Relaxed structures from a DFT study of the Σ25 (430)[001] symmetric tilt grain boundary in CsCl-type NiAl

They can include metastable forms and reference structures, such as a clean host or a free molecule. Learned potentials proposed many of the starting structures, and made any amorphous part.

One form of the boundary (82 Al and 82 Ni atoms), relaxed in r2SCAN:
164
Lattice="5.7275 0 0 0 14.3188 0 0 0 23.9938" pbc="T T T"
Al 0 1.067 0.028
Al 2.864 1.065 0.033
Ni 1.432 3.015 0.524
Ni 4.296 3.015 0.524
Al 0 5.048 0.668
Al 2.864 5.045 0.67
Ni 1.434 7.108 0.714
Ni 4.293 7.108 0.714
Al 0 9.164 0.761
Al 2.864 9.169 0.767
Ni 1.438 11.195 0.912
Ni 4.289 11.195 0.912
Al 0 13.155 1.403
Al 2.864 13.152 1.404
Ni 1.446 0.788 2.146
Ni 4.281 0.788 2.146
Al 2.864 2.743 2.544
Al 0 2.752 2.529
Ni 1.43 4.774 2.678
Ni 4.297 4.774 2.678
Al 0 6.811 2.709
Al 2.864 6.806 2.712
Ni 1.437 8.854 2.718
Ni 4.29 8.854 2.718
Al 0 10.888 2.892
Al 2.864 10.917 2.951
Ni 1.413 12.879 3.4
Ni 4.315 12.879 3.4
Al 0 0.553 4.226
Al 2.864 0.425 4.388
Ni 1.45 2.472 4.632
Ni 4.277 2.472 4.632
Al 0 4.499 4.699
Al 2.864 4.51 4.697
Ni 1.429 6.534 4.714
Ni 4.298 6.534 4.714
Al 0 8.582 4.714
Al 2.864 8.591 4.712
Ni 1.395 10.593 4.786
Ni 4.333 10.593 4.786
Al 0 12.598 5.392
Ni 2.864 12.58 5.46
Ni 1.385 0.118 6.684
Ni 4.343 0.118 6.684
Al 0 2.26 6.727
Al 2.864 2.254 6.735
Ni 1.431 4.376 6.719
Ni 4.297 4.376 6.719
Al 0 6.461 6.713
Al 2.864 6.454 6.712
Ni 1.445 8.459 6.708
Ni 4.282 8.459 6.708
Al 0 10.377 6.713
Al 2.864 10.462 6.65
Al 2.864 12.7 7.9
Al 0 12.647 8.033
Ni 1.446 10.68 8.615
Ni 4.282 10.68 8.615
Al 0 4.588 8.743
Al 2.864 4.589 8.742
Ni 1.432 6.617 8.718
Ni 4.295 6.617 8.718
Al 0 8.652 8.708
Al 2.864 8.664 8.697
Ni 1.437 2.575 8.82
Ni 4.291 2.575 8.82
Al 0 0.634 9.201
Al 2.864 0.631 9.222
Ni 1.449 12.998 9.981
Ni 4.278 12.998 9.981
Al 0 10.998 10.504
Al 2.864 10.996 10.508
Al 0 6.909 10.72
Al 2.864 6.911 10.718
Ni 1.432 8.955 10.698
Ni 4.296 8.955 10.698
Ni 1.433 4.877 10.76
Ni 4.295 4.877 10.76
Al 0 2.858 10.913
Al 2.864 2.857 10.911
Ni 1.428 0.893 11.311
Ni 4.3 0.893 11.311
Al 0 13.252 12.025
Al 2.864 13.254 12.03
Ni 1.432 11.303 12.521
Ni 4.296 11.303 12.521
Ni 1.434 7.211 12.711
Ni 4.293 7.211 12.711
Al 0 9.271 12.665
Al 2.864 9.274 12.667
Al 2.864 5.15 12.764
Al 0 5.155 12.758
Ni 1.438 3.123 12.909
Ni 4.289 3.123 12.909
Al 0 1.164 13.4
Al 2.864 1.167 13.401
Ni 1.446 13.53 14.143
Ni 4.281 13.53 14.143
Al 0 11.567 14.526
Al 2.864 11.576 14.541
Ni 1.437 5.465 14.715
Ni 4.29 5.465 14.715
Al 0 7.508 14.706
Al 2.864 7.513 14.709
Ni 1.43 9.545 14.674
Ni 4.297 9.545 14.674
Al 0 3.431 14.888
Al 2.864 3.402 14.948
Ni 1.413 1.44 15.397
Ni 4.315 1.44 15.397
Al 0 13.766 16.223
Al 2.864 13.893 16.385
Ni 1.45 11.846 16.628
Ni 4.277 11.846 16.628
Al 0 5.737 16.711
Al 2.864 5.728 16.709
Ni 1.429 7.785 16.711
Ni 4.298 7.785 16.711
Al 0 9.82 16.696
Al 2.864 9.809 16.694
Ni 1.395 3.726 16.783
Ni 4.333 3.726 16.783
Al 0 1.72 17.389
Ni 2.864 1.739 17.457
Al 2.864 3.857 18.647
Al 0 3.942 18.71
Ni 1.445 5.86 18.704
Ni 4.282 5.86 18.704
Al 0 7.857 18.71
Al 2.864 7.864 18.709
Ni 1.431 9.943 18.716
Ni 4.297 9.943 18.716
Al 0 12.059 18.724
Al 2.864 12.065 18.731
Ni 1.385 14.201 18.681
Ni 4.343 14.201 18.681
Al 2.864 1.619 19.897
Al 0 1.672 20.03
Ni 1.446 3.638 20.612
Ni 4.282 3.638 20.612
Al 0 5.666 20.704
Al 2.864 5.655 20.694
Ni 1.432 7.702 20.715
Ni 4.295 7.702 20.715
Al 0 9.731 20.74
Al 2.864 9.729 20.739
Ni 1.437 11.744 20.817
Ni 4.291 11.744 20.817
Al 0 13.685 21.198
Al 2.864 13.688 21.219
Ni 1.449 1.321 21.978
Ni 4.278 1.321 21.978
Al 0 3.321 22.501
Al 2.864 3.322 22.505
Ni 1.432 5.364 22.695
Ni 4.296 5.364 22.695
Al 0 7.41 22.717
Al 2.864 7.408 22.715
Ni 1.433 9.442 22.757
Ni 4.295 9.442 22.757
Al 0 11.461 22.91
Al 2.864 11.462 22.908
Ni 1.428 13.426 23.308
Ni 4.3 13.426 23.308

One form of the boundary (42 Al and 42 Ni atoms), relaxed in r2SCAN:
84
Lattice="2.8638 0 0 0 14.3188 0 0 0 24.5962" pbc="T T T"
Al 1.432 13.181 0.043
Ni 0 0.859 0.454
Al 1.432 2.856 1.01
Ni 0 4.83 1.295
Al 1.432 6.855 1.313
Ni 0 8.899 1.333
Al 1.432 10.912 1.55
Ni 0 12.93 2.026
Al 1.432 0.597 2.43
Ni 0 2.548 3.153
Al 1.432 4.522 3.343
Ni 0 6.552 3.37
Al 1.432 8.586 3.381
Ni 0 10.597 3.463
Al 1.432 12.607 3.995
Ni 0 0.233 4.27
Al 1.432 2.134 5.417
Ni 0 4.282 5.417
Al 1.432 6.394 5.417
Ni 0 8.401 5.417
Al 1.432 10.381 5.417
Ni 0 0.233 6.563
Al 1.432 12.607 6.838
Ni 0 10.597 7.37
Al 1.432 4.522 7.49
Ni 0 6.552 7.463
Al 1.432 8.586 7.452
Ni 0 2.548 7.68
Al 1.432 0.597 8.403
Ni 0 12.93 8.807
Al 1.432 10.912 9.283
Ni 0 4.83 9.538
Al 1.432 6.855 9.52
Ni 0 8.899 9.5
Al 1.432 2.856 9.823
Ni 0 0.859 10.379
Al 1.432 13.181 10.79
Ni 0 11.199 11.294
Al 1.432 9.196 11.51
Al 1.432 5.123 11.621
Ni 0 7.159 11.566
Ni 0 3.12 11.837
Al 1.432 1.138 12.341
Ni 0 13.459 12.752
Al 1.432 11.463 13.308
Ni 0 5.42 13.631
Al 1.432 7.464 13.611
Ni 0 9.488 13.593
Al 1.432 3.406 13.848
Ni 0 1.388 14.324
Al 1.432 13.722 14.728
Ni 0 11.771 15.451
Al 1.432 9.797 15.641
Al 1.432 5.732 15.679
Ni 0 7.767 15.668
Ni 0 3.721 15.762
Al 1.432 1.712 16.294
Ni 0 14.086 16.568
Al 1.432 3.938 17.715
Ni 0 5.918 17.715
Al 1.432 7.925 17.715
Ni 0 10.037 17.715
Al 1.432 12.185 17.715
Ni 0 14.086 18.861
Al 1.432 1.712 19.136
Ni 0 3.721 19.668
Al 1.432 5.732 19.75
Ni 0 7.767 19.761
Al 1.432 9.797 19.788
Ni 0 11.771 19.978
Al 1.432 13.722 20.701
Ni 0 1.388 21.105
Al 1.432 3.406 21.581
Ni 0 5.42 21.798
Al 1.432 7.464 21.818
Ni 0 9.488 21.836
Al 1.432 11.463 22.122
Ni 0 13.459 22.677
Al 1.432 1.138 23.088
Ni 0 3.12 23.592
Al 1.432 5.123 23.808
Ni 0 7.159 23.864
Al 1.432 9.196 23.919
Ni 0 11.199 24.135

One form of the boundary (82 Al and 82 Ni atoms), relaxed in r2SCAN:
164
Lattice="5.7275 0 0 0 14.3188 0 0 0 23.9748" pbc="T T T"
Al 2.87 10.168 0.276
Al 5.721 10.168 0.276
Ni 1.432 12.197 0.446
Ni 4.296 12.197 0.447
Ni 1.432 1.932 0.528
Ni 4.296 1.938 0.53
Al 2.866 14.225 0.492
Al 5.725 14.225 0.492
Al 0.002 3.981 0.702
Al 2.862 3.981 0.702
Ni 4.296 5.969 1.134
Ni 1.432 5.966 1.151
Al 0.001 7.934 1.914
Al 2.863 7.934 1.914
Ni 1.432 9.881 2.343
Ni 4.296 9.86 2.377
Al 2.868 11.894 2.444
Al 5.723 11.894 2.444
Al 0 1.669 2.521
Al 2.864 1.669 2.521
Ni 1.432 13.946 2.494
Ni 4.296 13.949 2.49
Ni 1.432 3.698 2.64
Ni 4.296 3.719 2.642
Al 2.879 5.673 3.182
Al 5.712 5.673 3.182
Ni 4.296 7.613 4.068
Ni 1.432 7.533 4.211
Al 0.006 9.578 4.419
Al 2.858 9.578 4.419
Ni 1.432 1.413 4.506
Ni 4.296 1.384 4.502
Ni 1.432 11.642 4.455
Ni 4.296 11.64 4.473
Al 0.004 13.693 4.493
Al 2.86 13.693 4.493
Al 2.894 3.395 4.594
Al 5.697 3.395 4.594
Ni 4.296 5.437 5.231
Al 1.432 5.48 5.499
Al 2.867 1.314 6.489
Al 5.724 1.314 6.489
Ni 1.432 3.275 6.457
Ni 4.296 3.261 6.483
Ni 1.432 9.448 6.5
Ni 4.296 9.488 6.526
Al 0.009 11.561 6.492
Al 2.855 11.561 6.492
Ni 1.432 13.592 6.49
Ni 4.296 13.58 6.483
Al 2.899 7.422 6.725
Al 5.692 7.422 6.725
Ni 4.296 5.513 7.733
Ni 1.432 5.524 7.831
Al 0.001 3.569 8.32
Al 2.863 3.569 8.32
Ni 1.432 1.532 8.475
Ni 4.296 1.541 8.485
Ni 1.432 11.788 8.534
Ni 4.296 11.763 8.519
Al 2.869 13.814 8.486
Al 5.722 13.814 8.486
Al 0.01 9.734 8.606
Al 2.854 9.734 8.606
Ni 4.296 7.773 8.919
Ni 1.432 7.761 8.961
Al 2.891 5.844 9.758
Al 5.701 5.844 9.758
Ni 1.432 3.905 10.276
Ni 4.296 3.883 10.293
Al 0.005 1.85 10.441
Al 2.858 1.85 10.441
Al 2.867 12.054 10.537
Al 5.725 12.054 10.537
Ni 1.432 14.109 10.476
Ni 4.296 14.121 10.484
Ni 1.432 10.025 10.642
Ni 4.296 10.019 10.635
Al 2.869 8.082 11.095
Al 5.723 8.082 11.095
Ni 1.432 6.132 11.815
Ni 4.296 6.113 11.852
Al 0.006 4.151 12.263
Al 2.857 4.151 12.263
Ni 1.432 2.122 12.434
Ni 4.296 2.122 12.434
Al 0.002 0.094 12.48
Al 2.862 0.094 12.48
Ni 1.432 12.38 12.517
Ni 4.296 12.386 12.516
Al 2.866 10.337 12.689
Al 5.726 10.337 12.689
Ni 1.432 8.35 13.121
Ni 4.296 8.352 13.138
Al 2.865 6.385 13.901
Al 5.727 6.385 13.901
Ni 4.296 4.438 14.33
Al 0.005 2.425 14.431
Al 2.859 2.425 14.431
Ni 1.432 4.459 14.364
Ni 1.432 0.37 14.478
Ni 4.296 0.373 14.481
Al 0 12.649 14.509
Al 2.864 12.649 14.509
Ni 1.432 10.6 14.63
Ni 4.296 10.621 14.628
Al 0.015 8.646 15.169
Al 2.849 8.646 15.169
Ni 1.432 6.706 16.055
Ni 4.296 6.786 16.198
Ni 4.296 2.677 16.442
Al 2.87 4.741 16.407
Al 5.721 4.741 16.407
Al 2.868 0.626 16.48
Al 5.724 0.626 16.48
Ni 1.432 2.679 16.461
Ni 1.432 12.935 16.489
Ni 4.296 12.906 16.493
Al 0.031 10.923 16.582
Al 2.833 10.923 16.582
Ni 1.432 8.882 17.218
Al 4.296 8.839 17.486
Ni 4.296 11.044 18.444
Ni 1.432 0.739 18.47
Ni 4.296 0.726 18.478
Al 2.873 2.758 18.479
Al 5.719 2.758 18.479
Ni 1.432 4.831 18.513
Ni 4.296 4.871 18.487
Ni 1.432 11.058 18.471
Al 0.003 13.005 18.476
Al 2.861 13.005 18.476
Al 0.035 6.897 18.713
Al 2.829 6.897 18.713
Ni 1.432 8.806 19.72
Ni 4.296 8.795 19.818
Al 2.864 10.749 20.308
Al 5.727 10.749 20.308
Al 0.005 0.504 20.473
Al 2.859 0.504 20.473
Ni 4.296 2.531 20.521
Ni 1.432 2.555 20.506
Ni 1.432 12.778 20.473
Ni 4.296 12.786 20.462
Al 2.873 4.584 20.593
Al 5.718 4.584 20.593
Ni 1.432 6.546 20.906
Ni 4.296 6.558 20.949
Al 0.027 8.475 21.745
Al 2.837 8.475 21.745
Ni 1.432 10.436 22.28
Ni 4.296 10.414 22.264
Al 2.869 12.469 22.429
Al 5.722 12.469 22.429
Ni 1.432 0.198 22.472
Ni 4.296 0.21 22.463
Al 0.003 2.265 22.524
Al 2.861 2.265 22.524
Ni 1.432 4.3 22.623
Ni 4.296 4.294 22.63
Al 0.005 6.237 23.082
Al 2.859 6.237 23.082
Ni 1.432 8.206 23.839
Ni 4.296 8.186 23.802

One form of the boundary (40 Al and 40 Ni atoms), relaxed in r2SCAN:
80
Lattice="2.8638 0 0 0 14.3188 0 0 0 23.5153" pbc="T T T"
Al 0 1.389 0.681
Ni 1.432 3.356 1.084
Al 0 5.373 1.381
Ni 1.432 7.438 1.502
Al 0 9.503 1.59
Ni 1.432 11.52 1.711
Al 0 13.474 2.087
Ni 1.432 1.118 2.762
Al 0 3.09 3.105
Ni 1.432 5.12 3.342
Al 0 7.159 3.45
Ni 1.432 9.198 3.558
Al 0 11.229 3.795
Ni 1.432 13.2 4.138
Al 0 0.845 4.813
Ni 1.432 2.799 5.189
Al 0 4.815 5.31
Ni 1.432 6.881 5.398
Al 0 8.946 5.519
Ni 1.432 10.963 5.816
Al 0 12.93 6.219
Ni 1.432 0.551 7.003
Al 0 2.51 7.246
Ni 1.432 4.546 7.308
Al 0 6.594 7.358
Ni 1.432 8.641 7.413
Al 0 10.667 7.843
Ni 1.432 12.602 8.142
Al 0 0.137 9.329
Ni 1.432 2.26 9.329
Al 0 4.384 9.329
Ni 1.432 6.419 9.329
Al 0 8.435 9.329
Ni 1.432 12.602 10.516
Al 0 10.667 10.815
Ni 1.432 8.641 11.245
Ni 1.432 4.546 11.349
Al 0 6.594 11.3
Al 0 2.51 11.412
Ni 1.432 0.551 11.655
Al 0 12.93 12.439
Ni 1.432 10.963 12.842
Al 0 8.946 13.139
Al 0 4.815 13.348
Ni 1.432 6.881 13.26
Ni 1.432 2.799 13.469
Al 0 0.845 13.844
Ni 1.432 13.2 14.52
Al 0 11.229 14.862
Ni 1.432 9.198 15.099
Al 0 7.159 15.208
Ni 1.432 5.12 15.316
Al 0 3.09 15.553
Ni 1.432 1.118 15.896
Al 0 13.474 16.571
Ni 1.432 11.52 16.947
Al 0 9.503 17.068
Ni 1.432 7.438 17.155
Al 0 5.373 17.276
Ni 1.432 3.356 17.573
Al 0 1.389 17.977
Ni 1.432 13.768 18.761
Al 0 11.809 19.004
Al 0 7.725 19.115
Ni 1.432 9.772 19.066
Ni 1.432 5.678 19.171
Al 0 3.652 19.601
Ni 1.432 1.717 19.899
Al 0 5.884 21.087
Ni 1.432 7.899 21.087
Al 0 9.935 21.087
Ni 1.432 12.058 21.087
Al 0 14.182 21.087
Ni 1.432 1.717 22.274
Al 0 3.652 22.572
Ni 1.432 5.678 23.002
Al 0 7.725 23.058
Ni 1.432 9.772 23.107
Al 0 11.809 23.169
Ni 1.432 13.768 23.412

One form of the boundary (40 Al and 40 Ni atoms), relaxed in r2SCAN:
80
Lattice="2.8638 0 0 0 14.3188 0 0 0 23.5219" pbc="T T T"
Ni 1.432 13.416 0.119
Al 0 1.085 0.831
Ni 1.432 3.081 1.077
Al 0 5.067 1.304
Ni 1.432 7.126 1.428
Al 0 9.189 1.511
Ni 1.432 11.208 1.734
Al 0 13.162 2.233
Ni 1.432 0.787 2.937
Al 0 2.772 3.136
Ni 1.432 4.8 3.293
Al 0 6.834 3.378
Ni 1.432 8.883 3.449
Al 0 10.898 3.748
Ni 1.432 12.858 4.297
Al 0 0.503 5.028
Ni 1.432 2.496 5.226
Al 0 4.518 5.3
Ni 1.432 6.553 5.342
Al 0 8.609 5.418
Ni 1.432 10.546 5.643
Al 0 12.475 6.316
Ni 1.432 0.131 7.306
Al 0 2.253 7.329
Ni 1.432 4.348 7.303
Al 0 6.45 7.305
Ni 1.432 8.454 7.302
Al 1.432 10.807 8.078
Ni 0 12.612 8.677
Al 0 8.67 9.186
Al 0 4.565 9.305
Ni 1.432 6.628 9.27
Ni 1.432 2.53 9.417
Al 0 0.502 9.664
Al 0 11.021 10.71
Ni 1.432 13.005 10.665
Ni 1.432 8.974 11.135
Al 0 6.91 11.23
Ni 1.432 4.861 11.289
Al 0 2.83 11.479
Ni 1.432 0.903 11.88
Al 0 13.233 12.592
Ni 1.432 11.238 12.838
Al 0 9.252 13.065
Ni 1.432 7.192 13.189
Al 0 5.13 13.272
Ni 1.432 3.111 13.495
Al 0 1.157 13.994
Ni 1.432 13.531 14.698
Al 0 11.546 14.897
Al 0 7.484 15.139
Ni 1.432 9.519 15.054
Ni 1.432 5.436 15.21
Al 0 3.421 15.509
Ni 1.432 1.46 16.058
Al 0 13.816 16.789
Ni 1.432 11.823 16.987
Ni 1.432 7.765 17.102
Al 0 9.801 17.061
Al 0 5.709 17.179
Ni 1.432 3.773 17.403
Al 0 1.843 18.077
Ni 1.432 5.865 19.063
Al 0 7.869 19.066
Ni 1.432 9.97 19.063
Al 0 12.065 19.09
Ni 1.432 14.187 19.067
Al 1.432 3.512 19.839
Ni 0 1.707 20.438
Al 0 5.649 20.947
Ni 1.432 7.691 21.031
Al 0 9.754 21.066
Ni 1.432 11.789 21.178
Al 0 13.816 21.425
Ni 1.432 1.314 22.426
Al 0 3.298 22.471
Ni 1.432 5.345 22.895
Al 0 7.409 22.991
Ni 1.432 9.458 23.05
Al 0 11.489 23.24

The cleaved cell (42 Al and 42 Ni atoms), relaxed in r2SCAN:
84
Lattice="2.8638 0 0 0 14.3188 0 0 0 37.5962" pbc="T T F"
Ni 0.002 0.172 6.871
Al 1.434 12.562 7.123
Al 1.434 8.689 7.726
Ni 0.002 10.668 7.713
Al 1.434 4.696 8.025
Ni 0.002 6.713 8.063
Ni 0.002 2.671 8.356
Al 1.434 0.657 8.674
Ni 0.002 12.958 9.204
Al 1.434 10.957 9.605
Ni 0.002 8.954 9.893
Al 1.434 6.948 9.969
Ni 0.002 4.911 10.097
Al 1.434 2.903 10.289
Ni 0.002 0.887 10.693
Al 1.434 13.221 11.164
Ni 0.002 11.252 11.661
Al 1.434 9.263 11.896
Ni 0.002 7.227 11.993
Al 1.434 5.197 12.087
Ni 0.002 3.168 12.259
Al 1.434 1.181 12.687
Ni 0.002 13.52 13.139
Al 1.434 11.543 13.703
Al 1.434 7.555 14.023
Ni 0.002 9.576 13.977
Ni 0.002 5.515 14.06
Al 1.434 3.467 14.237
Ni 0.002 1.435 14.665
Al 1.434 13.78 15.166
Ni 0.002 11.851 15.899
Ni 0.002 3.807 16.129
Al 1.434 5.806 16.078
Ni 0.002 7.84 16.064
Al 1.434 9.869 16.051
Al 1.434 1.804 16.585
Ni 0.002 14.228 17.05
Al 1.434 3.93 18.072
Ni 0.002 5.918 18.088
Al 1.434 7.938 18.106
Ni 0.002 10.044 18.144
Al 1.434 12.176 18.129
Ni 0.002 13.903 19.349
Al 1.434 1.564 19.419
Ni 0.002 3.627 19.976
Al 1.434 5.684 20.089
Ni 0.002 7.717 20.141
Al 1.434 9.745 20.23
Ni 0.002 11.686 20.53
Al 1.434 13.649 21.21
Ni 0.002 1.331 21.475
Al 1.434 3.337 21.865
Ni 0.002 5.376 22.073
Al 1.434 7.43 22.174
Ni 0.002 9.446 22.279
Al 1.434 11.396 22.668
Ni 0.002 13.379 23.203
Al 1.434 1.059 23.491
Ni 0.002 3.068 23.818
Al 1.434 5.093 24.045
Ni 0.002 7.111 24.177
Al 1.434 9.139 24.369
Ni 0.002 11.126 24.735
Al 1.434 13.102 25.18
Ni 0.002 0.791 25.504
Al 1.434 2.795 25.78
Ni 0.002 4.804 26.047
Al 1.434 6.836 26.198
Ni 0.002 8.843 26.37
Al 1.434 10.831 26.789
Ni 0.002 12.816 27.193
Al 1.434 0.516 27.484
Ni 0.002 2.527 27.75
Al 1.434 4.536 28.021
Ni 0.002 6.551 28.196
Al 1.434 8.574 28.399
Ni 0.002 10.656 28.85
Al 1.434 12.642 29.279
Ni 0.002 0.308 29.385
Al 1.434 2.259 29.846
Ni 0.002 4.262 29.912
Al 1.434 6.222 30.296
Ni 0.002 8.201 30.316
Al 1.434 10.048 30.726

The cleaved cell (42 Al and 42 Ni atoms, net moment 0.4 μB), relaxed in r2SCAN:
84
Lattice="2.8638 0 0 0 14.3188 0 0 0 37.5962" pbc="T T F"
Ni 0.002 1.791 6.873
Al 1.434 14.179 7.044
Ni 0.002 12.254 7.581
Al 1.434 10.263 7.733
Al 1.434 6.341 8.181
Ni 0.002 8.334 8.219
Ni 0.002 4.332 8.482
Al 1.434 2.319 8.68
Ni 0.002 0.261 9.109
Al 1.434 12.57 9.462
Ni 0.002 10.589 9.864
Al 1.434 8.59 10.122
Ni 0.002 6.557 10.282
Al 1.434 4.55 10.417
Ni 0.002 2.521 10.704
Al 1.434 0.536 11.064
Ni 0.002 12.86 11.45
Al 1.434 10.875 11.87
Ni 0.002 8.894 12.161
Al 1.434 6.872 12.29
Ni 0.002 4.847 12.408
Al 1.434 2.833 12.686
Ni 0.002 0.825 13.034
Al 1.434 13.144 13.454
Ni 0.002 11.177 13.937
Al 1.434 9.187 14.187
Ni 0.002 7.154 14.315
Al 1.434 5.132 14.421
Ni 0.002 3.108 14.641
Al 1.434 1.099 15.021
Ni 0.002 13.426 15.44
Al 1.434 11.45 15.992
Al 1.434 7.47 16.336
Ni 0.002 9.484 16.281
Ni 0.002 5.425 16.401
Al 1.434 3.387 16.59
Ni 0.002 1.348 16.994
Al 1.434 13.691 17.463
Ni 0.002 11.767 18.195
Al 1.434 5.727 18.406
Ni 0.002 7.757 18.384
Al 1.434 9.786 18.36
Ni 0.002 3.725 18.476
Al 1.434 1.714 18.917
Ni 0.002 14.134 19.343
Al 1.434 3.854 20.407
Ni 0.002 5.844 20.411
Al 1.434 7.864 20.428
Al 1.434 12.092 20.436
Ni 0.002 9.964 20.466
Ni 0.002 13.839 21.642
Al 1.434 1.499 21.755
Ni 0.002 3.553 22.308
Al 1.434 5.616 22.415
Ni 0.002 7.652 22.466
Al 1.434 9.672 22.562
Ni 0.002 11.613 22.832
Al 1.434 13.575 23.504
Ni 0.002 1.258 23.797
Al 1.434 3.268 24.198
Ni 0.002 5.295 24.392
Al 1.434 7.364 24.5
Ni 0.002 9.38 24.627
Al 1.434 11.334 24.982
Ni 0.002 13.329 25.496
Al 1.434 1.004 25.803
Ni 0.002 3 26.166
Al 1.434 5.038 26.367
Ni 0.002 7.057 26.491
Al 1.434 9.084 26.738
Ni 0.002 11.072 27.044
Al 1.434 13.067 27.459
Ni 0.002 0.766 27.796
Al 1.434 2.757 28.136
Ni 0.002 4.773 28.353
Al 1.434 6.811 28.493
Ni 0.002 8.893 28.796
Al 1.434 10.873 29.174
Ni 0.002 12.854 29.354
Al 1.434 0.472 29.886
Ni 0.002 2.485 30.026
Al 1.434 4.463 30.425
Ni 0.002 6.468 30.422
Al 1.434 8.354 30.724
